Relaxed structures from a DFT study of an O vacancy near the interface of amorphous Al2O3 on amorphous InGaZn4O7

They can include metastable forms and reference structures, such as a clean host or a free molecule. Learned potentials proposed many of the starting structures, and made any amorphous part.

A reaction's end (Al52Ga11HIn11O154Zn44, charge +1), relaxed in r2SCAN:
273
Lattice="11 0 0 0 11 0 0 0 25.5228" pbc="T T T"
Zn 3.665 4.485 0.039
Al 3.626 1.381 0.072
Zn 0.53 1.354 0.239
O 8.556 7.76 0.164
Al 10.739 4.59 0.352
Zn 2.239 7.045 0.393
Zn 5.074 8.683 0.427
Ga 6.637 0.538 0.538
Zn 10.517 7.905 0.475
In 7.581 5.821 0.564
O 7.02 9.769 0.608
H 5.243 4.123 0.699
O 3.192 8.907 0.788
Zn 8.587 2.354 1.442
O 2.998 5.667 1.425
O 6.012 7.187 1.388
O 3.939 1.871 1.73
O 10.391 1.591 1.831
O 7.702 4.053 2.002
O 6.852 1.426 2.134
O 10.873 4.487 2.128
O 0.864 7.623 2.076
In 7.736 8.438 2.138
In 5.632 3.246 2.403
Zn 4.476 6.534 2.409
O 8.744 6.618 2.531
Zn 1.369 5.72 2.587
Zn 2.342 8.931 2.651
Zn 10.71 10.921 2.817
O 9.524 9.385 2.95
O 1.655 10.714 3
Ga 3.03 0.971 3.087
Zn 0.324 2.803 3.179
O 4.786 4.931 3.44
Zn 10.472 7.7 3.531
In 8.904 4.853 3.631
O 3.781 7.939 3.616
O 6.93 9.584 3.652
O 4.4 0.002 3.832
O 2.147 2.462 3.821
Zn 6.312 0.628 3.854
O 5.498 2.517 4.421
O 1.901 5.497 4.465
Zn 5.235 8.988 4.465
Ga 8.636 10.025 4.603
O 10.162 3.398 4.686
O 10.272 0.186 4.793
In 3.345 3.883 4.77
O 0.905 8.394 4.834
Zn 5.677 5.793 4.931
O 9.921 6.324 5.047
Zn 2.588 7.328 5.077
O 7.53 5.042 5.267
Zn 0.98 10.331 5.298
O 7.657 0.442 5.356
O 6.347 7.423 5.601
Zn 4.32 0.582 5.702
In 0.328 4.843 5.762
O 8.918 8.661 5.804
Zn 9.426 1.582 5.917
Ga 8.119 6.885 5.929
O 2.462 0.282 6.156
In 6.459 3.266 6.203
O 4.63 4.647 6.17
O 5.033 9.787 6.229
O 1.827 3.606 6.643
In 10.745 7.958 6.61
O 3.272 7.738 6.824
Zn 6.646 10.807 6.92
Zn 1.542 1.665 7.028
O 5.426 1.48 7.056
O 8.219 2.493 7.137
Zn 5.381 8.183 7.28
O 0.583 6.18 7.431
O 0.791 9.549 7.39
Zn 2.89 9.63 7.368
O 10.725 1.501 7.579
O 8.755 6.908 7.739
Zn 4.7 5.113 8.048
O 6.276 4.046 8.239
Zn 2.369 6.809 8.217
O 6.766 9.604 8.422
Zn 9.729 2.884 8.536
Ga 1.99 3.855 8.512
Zn 4.26 1.198 8.581
O 5.607 6.768 8.552
Zn 0.074 10.855 8.62
Zn 7.019 2.345 8.786
O 2.587 2.14 8.873
Zn 7.32 5.639 8.866
Zn 10.256 5.737 8.946
O 3.872 10.314 8.92
O 3.112 5.143 9.148
In 8.366 8.517 9.178
O 8.812 4.481 9.337
O 0.408 4.013 9.4
O 9.547 10.154 9.675
O 2.357 7.756 9.835
O 5.716 1.391 9.934
O 8.586 2.047 10.06
Zn 5.711 10.233 10.071
O 10.434 7.169 10.239
O 1.187 10.983 10.235
O 7.54 7.077 10.432
Zn 5.537 7.288 10.406
In 2.863 9.619 10.68
Ga 8.584 0.378 10.809
In 2.164 1.708 10.964
Ga 1.082 7.279 11.036
Ga 8.442 3.685 11.093
Zn 3.476 5.114 11.226
O 6.621 3.91 11.337
O 4.779 8.851 11.251
O 7.214 10.334 11.32
Ga 5.433 2.479 11.377
Zn 0.425 4.404 11.359
Zn 10.814 10.006 11.393
O 3.729 3.192 11.519
Zn 8.995 6.949 11.737
O 3.492 0.323 11.812
O 9.624 4.944 11.824
O 4.95 6.139 11.943
O 1.707 5.783 12.025
O 1.203 8.823 12.032
O 0.745 2.67 12.15
O 9.791 0.426 12.182
O 9.406 8.645 12.648
Zn 6.485 5.307 12.756
O 8.469 2.643 12.864
Zn 4.75 7.841 12.977
Zn 7.755 9.581 13.01
O 5.655 1.622 13.114
Ga 10.2 1.99 13.12
Al 4.138 0.534 13.409
O 8.015 6.223 13.602
Zn 0.023 8.587 13.672
Zn 9.68 5.271 13.772
O 3.014 7.533 13.847
Zn 4.325 3.269 14.011
Al 2.003 6.077 13.981
Ga 7.13 2.421 14.094
Zn 1.595 2.679 14.123
O 6.347 8.298 14.117
O 2.74 4.437 14.192
O 0.218 6.666 14.196
O 3.222 1.665 14.301
O 6.204 4.07 14.319
O 4.242 9.98 14.321
O 0.224 1.24 14.399
O 10.532 3.716 14.373
O 7.219 10.618 14.598
O 1.248 9.611 14.83
Al 2.871 8.915 14.913
Al 7.601 7.303 14.959
Al 5.796 9.742 15.246
Al 0.377 10.989 15.537
O 7.807 1.879 15.749
O 9.074 7.813 15.833
O 1.83 6.019 15.947
Al 8.139 0.17 15.962
Al 5.906 4.76 16.036
O 4.385 5.718 15.966
Al 0.182 6.709 16.021
O 9.726 10.413 15.958
O 4.598 3.257 16.134
Al 10.761 3.764 16.09
Al 2.976 4.455 16.088
O 1.504 3.26 16.229
O 6.916 6.342 16.262
O 5.333 0.146 16.547
O 10.101 5.409 16.565
O 3.213 8.408 16.564
O 6.372 8.886 16.703
O 0.914 0.519 17.047
O 7.38 4.127 16.993
Al 9.747 8.955 16.966
Al 4.833 1.778 17.063
O 0.345 8.177 17.06
O 9.862 2.843 17.226
Al 3.534 6.515 17.359
Al 1.623 1.989 17.485
Al 7.972 2.51 17.511
Al 8.507 5.398 17.468
O 7.748 0.003 17.716
Al 6.446 7.465 17.802
Al 1.937 8.647 17.791
O 3.287 1.522 17.913
O 3.081 4.755 17.867
Al 6.084 10.242 17.974
O 6.161 2.309 18.183
O 5.058 6.532 18.407
O 7.811 6.616 18.597
O 2.45 7.206 18.606
O 9.457 9.365 18.68
O 2.197 10.018 18.824
O 1.102 2.938 18.888
O 8.793 1.888 19.09
Al 10.199 3.062 19.076
O 9.162 4.56 19.059
O 5.996 8.811 19.089
Al 8.944 0.117 19.232
Al 3.31 0.326 19.224
O 5.069 0.107 19.331
Al 2.5 4.177 19.378
Al 5.718 3.095 19.67
O 3.93 3.146 20.022
O 6.455 4.692 20.133
O 1.178 5.27 20.051
Al 8.193 5.602 20.106
Al 5.19 5.965 20.065
Al 9.982 8.407 20.061
O 10.664 0.226 20.246
O 0.711 8.372 20.158
Al 2.056 6.96 20.314
Al 1.163 10.116 20.4
O 7.742 10.82 20.546
O 3.571 5.654 20.616
O 9.366 6.872 20.586
Al 5.043 8.67 20.579
O 2.42 0.416 20.768
Al 6.092 0.366 20.853
O 10.568 3.015 20.937
O 3.304 8.388 20.966
O 5.881 2.095 21.111
O 5.853 7.165 21.222
Al 0.67 4.306 21.393
O 9.448 9.127 21.615
Al 10.776 1.4 21.657
O 5.315 9.996 21.684
Al 4.194 2.695 21.789
O 2.31 3.733 22.049
O 8.168 5.462 22.117
O 1.844 6.669 22.129
Al 8.996 7.35 22.248
Al 8.404 10.478 22.2
O 0.921 10.081 22.362
O 9.286 1.073 22.528
Al 3.337 5.403 22.481
Al 2.358 0.339 22.561
O 4.863 4.205 22.56
O 3.963 1.191 22.724
Al 2.94 8.136 22.734
O 1.103 1.647 22.924
Al 6.568 4.595 22.862
O 10.862 4.853 22.885
O 6.852 0.339 22.991
O 7.598 7.92 23.081
O 7.772 3.326 23.202
O 4.181 6.916 23.173
Al 5.909 7.323 23.155
Al 9.162 4.504 23.31
O 10.424 7.502 23.303
Al 10.626 9.322 23.423
Al 5.068 10.628 23.39
O 3.248 9.897 23.483
Al 7.952 1.624 23.553
Al 0.857 6.395 23.651
Al 1.764 3.266 23.796
O 8.96 9.944 23.883
O 2.348 5.11 24.064
O 6.436 5.804 24.149
O 5.741 8.925 24.138
O 1.92 7.917 24.221
Al 7.693 8.931 24.593
O 3.203 2.814 24.74
Al 2.113 9.628 25.018
O 5.052 0.455 25.09
O 0.49 3.19 25.097
O 9.137 4.71 25.078
O 0.289 9.573 25.123
O 7.987 1.538 25.283
O 0.371 6.157 25.406
O 2.164 0.396 25.461

A reaction's end (Al52Ga11HIn11O154Zn44, charge +1), relaxed in r2SCAN:
273
Lattice="11 0 0 0 11 0 0 0 25.5228" pbc="T T T"
Al 3.62 1.394 0.004
Zn 3.413 4.489 0.044
Zn 0.561 1.36 0.185
O 8.508 7.699 0.15
Al 10.706 4.595 0.377
Zn 2.184 7.104 0.432
Zn 10.459 7.899 0.421
Zn 5.02 8.782 0.358
Ga 6.582 0.483 0.498
In 7.24 5.765 0.468
O 7.002 9.726 0.573
O 3.147 8.959 0.754
O 5.875 7.3 1.275
O 3.034 5.699 1.399
Zn 8.715 1.753 1.564
H 8.424 4.028 1.65
O 3.934 1.888 1.652
O 10.579 1.435 1.858
O 6.851 1.283 2.113
O 10.977 4.48 2.14
O 0.942 7.618 2.083
In 7.712 8.302 2.104
In 5.83 3.386 2.199
O 8.295 3.471 2.431
O 8.229 6.254 2.427
Zn 4.501 6.584 2.402
Zn 1.429 5.705 2.63
Zn 2.447 8.959 2.651
Zn 10.827 10.754 2.81
O 9.574 9.245 2.889
Ga 3.087 1.012 3.046
O 1.751 10.709 3.021
Zn 0.354 2.785 3.195
O 4.888 5.015 3.412
Zn 10.706 7.792 3.613
O 3.842 7.986 3.632
O 6.989 9.51 3.609
O 2.212 2.477 3.833
In 9.039 4.907 3.813
O 4.443 0.088 3.868
Zn 6.312 0.749 3.898
O 5.649 2.662 4.316
O 2.09 5.506 4.465
Zn 5.304 9.027 4.474
Ga 8.627 9.981 4.532
O 10.263 0.118 4.749
In 3.535 3.865 4.657
O 10.293 3.361 4.792
Zn 5.756 5.831 4.899
O 10.23 6.312 4.87
O 1.032 8.442 4.928
Zn 2.703 7.346 5.109
O 7.682 0.411 5.327
O 7.649 5.194 5.415
Zn 0.972 10.36 5.36
Zn 4.27 0.537 5.748
In 0.526 4.831 5.748
O 6.258 7.475 5.672
O 8.963 8.569 5.681
Zn 9.46 1.581 5.879
O 4.712 4.664 6.148
Ga 7.993 6.994 6.064
O 2.436 0.266 6.248
In 6.485 3.298 6.208
O 5.078 9.821 6.231
In 10.752 7.916 6.622
O 1.946 3.609 6.701
O 3.281 7.773 6.892
Zn 6.669 10.838 6.912
O 5.414 1.512 7.023
Zn 1.558 1.716 7.05
O 8.216 2.463 7.119
Zn 5.314 8.246 7.345
O 0.613 6.16 7.447
O 0.723 9.536 7.445
Zn 2.777 9.621 7.465
O 10.732 1.513 7.567
O 8.82 7.006 7.767
Zn 4.724 5.137 8.019
O 6.292 4.051 8.262
Zn 2.377 6.795 8.251
O 6.789 9.635 8.428
Zn 9.727 2.896 8.508
Zn 4.27 1.197 8.568
Ga 2.034 3.86 8.561
O 5.633 6.783 8.565
Zn 0.061 10.891 8.644
Zn 7.024 2.339 8.778
O 2.618 2.145 8.932
Zn 7.314 5.632 8.931
O 3.878 10.312 8.929
Zn 10.291 5.741 8.963
O 3.162 5.154 9.174
In 8.368 8.555 9.249
O 8.838 4.494 9.321
O 0.439 4.019 9.425
O 9.558 10.184 9.712
O 5.721 1.395 9.932
O 2.357 7.773 9.852
O 8.594 2.059 10.056
Zn 5.714 10.246 10.075
O 10.44 7.174 10.26
O 1.194 10.998 10.251
Zn 5.533 7.296 10.418
O 7.544 7.074 10.456
In 2.868 9.633 10.703
Ga 8.586 0.404 10.833
In 2.17 1.721 10.995
Ga 8.454 3.69 11.088
Ga 1.084 7.297 11.057
Zn 3.483 5.13 11.238
O 6.632 3.929 11.317
O 4.785 8.863 11.26
O 7.231 10.319 11.309
Ga 5.447 2.492 11.372
Zn 0.437 4.413 11.377
Zn 10.824 10.036 11.419
O 3.752 3.211 11.582
O 3.506 0.336 11.816
O 9.629 4.946 11.828
Zn 9.007 6.949 11.755
O 1.712 5.797 12.036
O 4.954 6.152 11.955
O 1.206 8.842 12.052
O 9.788 0.445 12.21
O 0.75 2.682 12.175
O 9.406 8.652 12.657
Zn 6.492 5.314 12.75
O 8.456 2.651 12.855
Zn 4.743 7.849 12.986
Zn 7.753 9.582 13.013
O 5.669 1.619 13.099
Ga 10.192 2.016 13.144
Al 4.154 0.544 13.412
O 8.012 6.229 13.604
Zn 0.017 8.594 13.686
Zn 9.673 5.279 13.779
O 3.006 7.542 13.851
Zn 4.303 3.297 13.956
Al 1.997 6.086 13.992
Ga 7.118 2.431 14.088
Zn 1.598 2.666 14.141
O 6.343 8.303 14.111
O 2.712 4.44 14.199
O 0.21 6.667 14.203
O 3.236 1.672 14.302
O 6.184 4.077 14.304
O 4.238 9.983 14.311
O 0.222 1.245 14.411
O 10.494 3.709 14.379
O 7.207 10.626 14.586
O 1.241 9.623 14.838
Al 2.864 8.928 14.911
Al 7.588 7.307 14.959
Al 5.79 9.746 15.237
Al 0.36 10.993 15.546
O 7.793 1.886 15.738
O 9.062 7.807 15.833
O 9.706 10.412 15.944
Al 8.124 0.179 15.951
Al 5.882 4.761 16.024
O 4.363 5.719 15.955
O 1.824 6.033 15.959
Al 0.168 6.711 16.029
O 4.578 3.264 16.12
Al 10.737 3.763 16.093
Al 2.968 4.443 16.089
O 1.481 3.261 16.226
O 6.894 6.344 16.255
O 5.317 0.151 16.529
O 10.084 5.41 16.567
O 3.202 8.421 16.56
O 6.374 8.893 16.689
Al 4.806 1.781 17.043
O 7.358 4.13 16.979
Al 9.726 8.959 16.959
O 0.873 0.525 17.064
O 0.327 8.19 17.052
O 9.836 2.841 17.222
Al 3.492 6.514 17.339
Al 1.594 1.994 17.49
Al 7.944 2.513 17.505
Al 8.478 5.403 17.462
O 7.728 0.017 17.703
Al 6.414 7.469 17.79
Al 1.921 8.659 17.78
O 3.261 1.521 17.891
O 3.056 4.75 17.865
Al 6.063 10.252 17.958
O 6.132 2.32 18.167
O 5.025 6.531 18.387
O 7.77 6.612 18.597
O 2.414 7.209 18.587
O 9.423 9.368 18.667
O 2.183 10.026 18.815
O 1.071 2.946 18.885
O 9.127 4.562 19.047
O 8.759 1.895 19.086
Al 10.168 3.065 19.069
O 5.949 8.818 19.059
Al 8.921 0.124 19.219
Al 3.29 0.34 19.217
O 5.052 0.126 19.308
Al 2.464 4.194 19.387
Al 5.676 3.092 19.655
O 3.889 3.128 20.003
O 1.114 5.288 20.027
Al 5.143 5.965 20.042
Al 9.949 8.415 20.05
Al 8.171 5.601 20.104
O 0.677 8.387 20.134
O 10.635 0.234 20.23
O 6.411 4.688 20.163
Al 2.001 6.968 20.29
Al 1.136 10.127 20.382
Al 4.989 8.677 20.54
O 7.721 10.811 20.527
O 3.517 5.641 20.578
O 9.344 6.875 20.573
O 2.392 0.424 20.759
Al 6.077 0.37 20.839
O 10.523 3.023 20.922
O 3.257 8.382 20.936
O 5.849 2.097 21.097
O 5.805 7.176 21.18
Al 0.594 4.339 21.38
Al 10.735 1.41 21.64
O 9.424 9.126 21.607
O 5.271 10.003 21.637
Al 4.154 2.678 21.763
O 2.239 3.746 22.006
O 8.153 5.439 22.092
O 1.786 6.671 22.103
Al 8.973 7.337 22.238
Al 8.37 10.474 22.188
O 0.883 10.089 22.35
Al 3.286 5.395 22.445
O 9.255 1.067 22.52
O 4.797 4.191 22.514
Al 2.318 0.337 22.556
O 3.92 1.191 22.719
Al 6.521 4.567 22.744
Al 2.893 8.126 22.706
O 6.816 0.344 22.949
O 1.062 1.656 22.908
O 10.792 4.85 22.895
O 4.129 6.906 23.124
Al 5.858 7.327 23.091
O 7.566 7.898 23.057
O 7.716 3.318 23.21
O 10.391 7.503 23.302
Al 5.035 10.605 23.344
Al 9.095 4.507 23.369
Al 10.585 9.326 23.4
O 3.215 9.875 23.433
Al 7.923 1.614 23.554
Al 0.821 6.392 23.649
Al 1.705 3.268 23.745
O 8.92 9.928 23.868
O 2.263 5.11 24.017
O 6.355 5.791 24.013
O 5.705 8.932 24.066
O 1.89 7.906 24.209
Al 7.667 8.895 24.581
O 3.198 2.854 24.689
O 5.017 0.423 25.04
Al 2.079 9.629 24.97
O 0.477 3.205 25.095
O 0.256 9.571 25.105
O 9.069 4.679 25.15
O 2.164 0.411 25.329
O 7.988 1.46 25.279
O 0.334 6.163 25.412

A reaction's end (Al52Ga11HIn11O154Zn44, charge +1), relaxed in HSE06:
273
Lattice="11 0 0 0 11 0 0 0 25.5228" pbc="T T T"
Al 3.63 1.374 0.049
Zn 3.661 4.477 0.036
Zn 0.535 1.365 0.215
O 8.559 7.763 0.154
Al 10.756 4.598 0.321
Zn 2.239 7.055 0.371
Zn 10.524 7.91 0.445
Zn 5.082 8.678 0.405
Ga 6.643 0.536 0.511
In 7.598 5.826 0.561
O 7.025 9.767 0.585
H 5.271 4.111 0.705
O 3.193 8.909 0.757
Zn 8.589 2.347 1.423
O 3.01 5.683 1.402
O 6.02 7.189 1.375
O 3.94 1.864 1.705
O 10.405 1.592 1.817
O 7.72 4.057 1.992
O 6.854 1.422 2.101
O 10.907 4.495 2.087
O 0.865 7.629 2.067
In 7.741 8.443 2.115
In 5.655 3.248 2.39
Zn 4.482 6.536 2.403
O 8.719 6.613 2.514
Zn 1.381 5.729 2.564
Zn 2.35 8.946 2.618
Zn 10.715 10.929 2.818
O 9.52 9.387 2.938
O 1.667 10.729 2.984
Ga 3.037 0.987 3.072
Zn 0.327 2.829 3.157
O 4.777 4.925 3.431
Zn 10.476 7.715 3.524
In 8.891 4.866 3.627
O 3.781 7.952 3.605
O 6.935 9.581 3.624
O 4.402 0.049 3.848
O 2.167 2.485 3.809
Zn 6.319 0.656 3.852
O 5.613 2.543 4.387
O 1.897 5.515 4.458
Zn 5.259 8.977 4.456
Ga 8.624 10.01 4.586
O 10.172 3.448 4.65
In 3.325 3.92 4.749
O 10.257 0.177 4.787
O 0.893 8.4 4.844
Zn 5.691 5.75 4.932
O 9.918 6.335 5.032
Zn 2.584 7.36 5.069
O 7.544 5.047 5.275
Zn 0.95 10.326 5.315
O 7.658 0.411 5.364
O 6.329 7.403 5.59
Zn 4.269 0.523 5.727
In 0.324 4.86 5.742
O 8.906 8.648 5.786
Ga 8.103 6.886 5.92
Zn 9.393 1.521 5.959
O 2.415 0.264 6.193
In 6.454 3.241 6.207
O 4.617 4.613 6.156
O 5.042 9.765 6.216
In 10.72 7.942 6.594
O 1.79 3.618 6.652
O 3.238 7.743 6.838
Zn 6.614 10.806 6.919
O 5.385 1.474 7.036
Zn 1.52 1.682 7.042
O 8.196 2.472 7.151
Zn 5.335 8.161 7.264
O 0.549 6.177 7.421
O 0.736 9.519 7.41
Zn 2.815 9.617 7.421
O 10.704 1.481 7.595
O 8.733 6.926 7.734
Zn 4.694 5.113 8.035
O 6.272 4.053 8.218
Zn 2.33 6.806 8.229
O 6.749 9.633 8.445
Ga 1.969 3.858 8.52
Zn 4.244 1.199 8.586
Zn 9.713 2.871 8.555
O 5.6 6.766 8.553
Zn 0.049 10.837 8.642
Zn 7.006 2.37 8.813
O 2.564 2.146 8.883
Zn 7.318 5.644 8.855
O 3.841 10.319 8.929
Zn 10.248 5.735 8.966
O 3.101 5.141 9.132
In 8.327 8.526 9.15
O 0.397 4.017 9.414
O 8.797 4.477 9.351
O 9.517 10.133 9.691
O 2.349 7.764 9.844
O 5.696 1.404 9.939
O 8.573 2.046 10.081
Zn 5.705 10.248 10.098
O 1.182 10.973 10.245
O 10.459 7.137 10.275
O 7.547 7.099 10.423
Zn 5.538 7.286 10.412
In 2.857 9.62 10.692
Ga 8.579 0.376 10.824
In 2.155 1.696 10.969
Ga 8.435 3.681 11.111
Ga 1.101 7.272 11.062
Zn 3.48 5.102 11.242
O 4.768 8.851 11.25
Ga 5.418 2.47 11.398
O 6.618 3.89 11.366
Zn 0.416 4.401 11.381
Zn 10.8 9.979 11.396
O 7.195 10.377 11.362
O 3.716 3.179 11.502
Zn 8.997 6.959 11.732
O 3.481 0.321 11.827
O 9.612 4.934 11.843
O 4.956 6.14 11.949
O 1.716 5.775 12.045
O 1.208 8.82 12.045
O 9.803 0.425 12.173
O 0.745 2.658 12.153
O 9.414 8.649 12.662
Zn 6.481 5.298 12.78
O 8.477 2.633 12.891
Zn 4.745 7.847 12.981
Zn 7.761 9.585 13.025
O 5.641 1.629 13.137
Ga 10.205 1.974 13.122
Al 4.125 0.534 13.422
O 8.011 6.229 13.618
Zn 0.035 8.582 13.69
Zn 9.68 5.277 13.789
O 3.015 7.538 13.868
Al 2.015 6.076 14.007
Ga 7.133 2.414 14.112
Zn 1.585 2.687 14.138
Zn 4.328 3.252 14.065
O 6.347 8.307 14.124
O 2.749 4.438 14.214
O 0.232 6.668 14.221
O 3.208 1.662 14.307
O 6.208 4.06 14.342
O 4.241 9.986 14.339
O 0.21 1.244 14.421
O 10.555 3.731 14.388
O 7.225 10.619 14.618
Al 2.87 8.92 14.932
O 1.252 9.623 14.852
Al 7.591 7.308 14.972
Al 5.8 9.746 15.256
Al 0.379 0 15.559
O 7.809 1.873 15.769
O 9.057 7.822 15.848
Al 8.138 0.166 15.985
O 4.387 5.707 15.981
O 1.842 6.018 15.967
Al 0.199 6.705 16.039
O 9.73 10.417 15.977
Al 10.774 3.774 16.101
Al 2.981 4.454 16.107
Al 5.91 4.759 16.051
O 4.605 3.25 16.159
O 1.512 3.267 16.247
O 6.903 6.343 16.267
O 5.343 0.148 16.561
O 10.108 5.418 16.578
O 3.208 8.403 16.576
O 6.361 8.882 16.709
O 7.389 4.133 16.998
Al 9.747 8.954 16.972
O 0.916 0.538 17.061
Al 4.847 1.773 17.09
O 0.343 8.175 17.066
O 9.867 2.868 17.235
Al 3.532 6.512 17.365
Al 1.634 1.999 17.503
Al 7.985 2.521 17.517
Al 8.521 5.39 17.485
O 7.751 10.983 17.731
Al 6.446 7.459 17.802
Al 1.935 8.64 17.799
O 3.295 1.518 17.925
O 3.089 4.754 17.881
Al 6.089 10.233 17.98
O 6.177 2.315 18.196
O 5.056 6.537 18.414
O 7.808 6.606 18.597
O 2.446 7.199 18.608
O 9.469 9.365 18.684
O 2.198 10.014 18.823
O 1.111 2.946 18.9
O 8.81 1.879 19.076
Al 10.207 3.063 19.08
O 9.162 4.559 19.073
O 6.005 8.805 19.091
Al 8.95 0.112 19.231
Al 3.317 0.314 19.224
O 5.076 0.101 19.33
Al 2.515 4.185 19.395
Al 5.727 3.097 19.679
O 3.944 3.148 20.026
O 6.457 4.694 20.141
O 1.184 5.27 20.055
Al 8.192 5.608 20.109
Al 5.193 5.963 20.066
Al 9.993 8.415 20.064
O 10.668 0.223 20.243
O 0.72 8.374 20.158
Al 2.063 6.956 20.313
Al 1.166 10.118 20.397
O 7.752 10.819 20.546
O 3.575 5.647 20.611
O 9.358 6.887 20.578
Al 5.055 8.665 20.575
O 2.425 0.41 20.76
Al 6.101 0.363 20.853
O 10.573 3.008 20.935
O 3.32 8.377 20.957
O 5.889 2.091 21.111
O 5.859 7.16 21.219
Al 0.676 4.298 21.387
O 9.461 9.132 21.616
Al 10.786 1.393 21.651
O 5.323 9.993 21.675
Al 4.206 2.694 21.786
O 2.318 3.732 22.036
O 8.176 5.467 22.107
O 1.858 6.667 22.118
Al 9.002 7.354 22.241
Al 8.414 10.482 22.196
O 0.922 10.095 22.352
O 9.295 1.072 22.524
Al 3.343 5.399 22.472
Al 2.363 0.341 22.55
O 4.873 4.204 22.554
O 3.968 1.189 22.713
Al 2.957 8.128 22.719
Al 6.578 4.599 22.848
O 1.114 1.652 22.907
O 10.865 4.856 22.87
O 6.859 0.34 22.974
Al 5.918 7.317 23.145
O 7.605 7.918 23.07
O 7.785 3.333 23.187
O 4.191 6.908 23.165
Al 9.168 4.514 23.3
O 10.432 7.501 23.285
Al 10.63 9.321 23.4
Al 5.071 10.623 23.375
Al 7.955 1.63 23.531
O 3.254 9.894 23.46
Al 0.866 6.395 23.629
Al 1.775 3.268 23.778
O 8.965 9.942 23.872
O 2.353 5.107 24.047
O 6.452 5.801 24.139
O 5.748 8.921 24.119
O 1.928 7.92 24.193
Al 7.698 8.929 24.579
O 3.207 2.813 24.728
Al 2.116 9.629 24.986
O 5.056 0.449 25.07
O 0.496 3.195 25.068
O 9.148 4.723 25.065
O 0.297 9.567 25.095
O 7.986 1.541 25.257
O 2.166 0.395 25.427
O 0.383 6.166 25.382
